Relaxed surfaces of Nb5Te4 (I4/m)

Miller indices refer to the conventional cell with roughly a = 10.2 Å, c = 3.7 Å. A slab's termination, or an adsorbate's site, needn't be the most stable one. Unless it was free, the lattice is the bulk crystal's, which may come from another functional.

A (110) slab with Nb3Te4 beyond the crystal's formula (Nb18Te16), relaxed in PBEsol:
34
Lattice="7.4929 0 0 -1.7529 7.033 0 0 0 27.071" pbc="T T F"
Te 5.212 3.036 7.404
Te 4.167 6.637 7.498
Te 2.289 0.681 8.137
Nb -0.923 5.355 8.05
Te 1.503 4.03 8.263
Nb 4.016 4.565 9.401
Nb 4.728 1.267 9.459
Nb 7.437 0.078 9.918
Nb 6.621 3.418 9.94
Nb 0.784 5.902 10.283
Nb 1.815 2.217 10.405
Te 3.28 6.388 11.489
Te 4.178 2.902 11.638
Nb 6.6 1.582 12.129
Nb 5.703 5.194 12.125
Te 0.7 3.926 12.374
Te 1.633 0.376 12.453
Te 4.546 4.899 14.618
Te 5.479 1.348 14.697
Nb 0.475 0.081 14.946
Nb -0.422 3.693 14.942
Te 2 2.373 15.433
Te 1.145 5.92 15.582
Nb 4.364 3.058 16.666
Nb 3.642 6.406 16.788
Nb -0.443 1.857 17.131
Nb -1.259 5.197 17.153
Nb 1.45 4.007 17.612
Nb 2.163 0.71 17.67
Te 4.676 1.245 18.808
Te 3.889 4.594 18.934
Nb 5.348 6.952 19.021
Te 0.259 5.67 19.574
Te 0.967 2.239 19.667

A (110) slab with Nb3Te4 beyond the crystal's formula (Nb8Te8), relaxed in PBEsol:
16
Lattice="3.6241 0 0 1.812 7.2705 0 0 0 27.071" pbc="T T F"
Te 1.812 5.627 7.595
Te 3.624 2.114 8.184
Nb 3.624 4.684 9.478
Nb 1.812 7.131 9.959
Nb 1.812 2.23 10.286
Te 1.812 4.651 11.619
Nb 3.624 6.716 12.074
Te 3.624 1.574 12.37
Te 3.624 5.696 14.701
Nb 3.624 0.554 14.997
Te 1.812 2.619 15.452
Nb 1.812 5.041 16.785
Nb 1.812 0.14 17.112
Nb 3.624 2.587 17.593
Te 3.624 5.156 18.887
Te 1.812 1.643 19.476
